Relaxed surfaces of OsTaW2 (P4/nmm)

Miller indices refer to the conventional cell with roughly a = 3.2 Å, c = 12.6 Å. A slab's termination, or an adsorbate's site, needn't be the most stable one. Unless it was free, the lattice is the bulk crystal's, which may come from another functional.

A (001) slab (2 Os, 2 Ta and 4 W atoms), relaxed in r2SCAN:
8
Lattice="3.17 0 0 0 3.17 0 0 0 25.8407" pbc="T T F"
Os 2.377 2.377 7.548
Ta 0.792 0.792 8.863
W 2.377 2.377 10.596
W 0.792 0.792 12.094
W 2.377 2.377 13.747
W 0.792 0.792 15.244
Ta 2.377 2.377 16.978
Os 0.792 0.792 18.293

A (001) slab with H2O added as an adsorbate (2 H, 1 O, 8 Os, 8 Ta and 16 W atoms), relaxed in r2SCAN with the first 16 atoms held:
35
Lattice="6.34 0 0 0 6.34 0 0 0 25.8407" pbc="T T F"
Os 2.377 2.377 6.298
Os 5.547 2.377 6.298
Os 2.377 5.547 6.298
Os 5.547 5.547 6.298
Ta 0.792 0.792 7.613
Ta 3.962 0.792 7.613
Ta 0.792 3.962 7.613
Ta 3.962 3.962 7.613
W 2.377 2.377 9.346
W 5.547 2.377 9.346
W 2.377 5.547 9.346
W 5.547 5.547 9.346
W 0.792 0.792 10.844
W 3.962 0.792 10.844
W 0.792 3.962 10.844
W 3.962 3.962 10.844
W 2.375 2.377 12.495
W 5.544 2.377 12.498
W 2.375 5.547 12.495
W 5.544 5.548 12.498
W 0.789 0.793 13.99
W 3.958 0.793 13.993
W 0.788 3.963 13.992
W 3.957 3.963 13.989
Ta 2.372 2.378 15.729
Ta 5.548 2.384 15.722
Ta 2.371 5.547 15.729
Ta 5.548 5.542 15.722
Os 0.784 0.793 17.038
Os 3.962 0.793 17.044
Os 3.963 3.963 17.034
Os 0.794 3.962 17.058
O 1.046 3.957 19.304
H 1.628 3.187 19.405
H 1.628 4.724 19.419

A (001) slab with NH3 added as an adsorbate (3 H, 1 N, 8 Os, 8 Ta and 16 W atoms), relaxed in r2SCAN with the first 16 atoms held:
36
Lattice="6.34 0 0 0 6.34 0 0 0 25.8407" pbc="T T F"
Os 2.377 2.377 6.298
Os 5.547 2.377 6.298
Os 2.377 5.547 6.298
Os 5.547 5.547 6.298
Ta 0.792 0.792 7.613
Ta 3.962 0.792 7.613
Ta 0.792 3.962 7.613
Ta 3.962 3.962 7.613
W 2.377 2.377 9.346
W 5.547 2.377 9.346
W 2.377 5.547 9.346
W 5.547 5.547 9.346
W 0.792 0.792 10.844
W 3.962 0.792 10.844
W 0.792 3.962 10.844
W 3.962 3.962 10.844
W 2.378 2.378 12.495
W 5.547 2.378 12.495
W 2.378 5.547 12.495
W 5.547 5.547 12.495
W 0.792 0.792 13.988
W 3.962 0.792 13.988
W 0.792 3.962 13.988
W 3.962 3.962 13.992
Ta 2.373 2.374 15.726
Ta 5.55 2.372 15.726
Ta 2.372 5.55 15.726
Ta 5.551 5.552 15.725
Os 3.962 0.792 17.035
Os 0.79 3.962 17.035
Os 3.962 3.963 17.044
Os 0.794 0.793 17.069
N 0.839 0.807 19.247
H 6.241 0.909 19.623
H 1.41 1.584 19.567
H 1.241 6.279 19.589
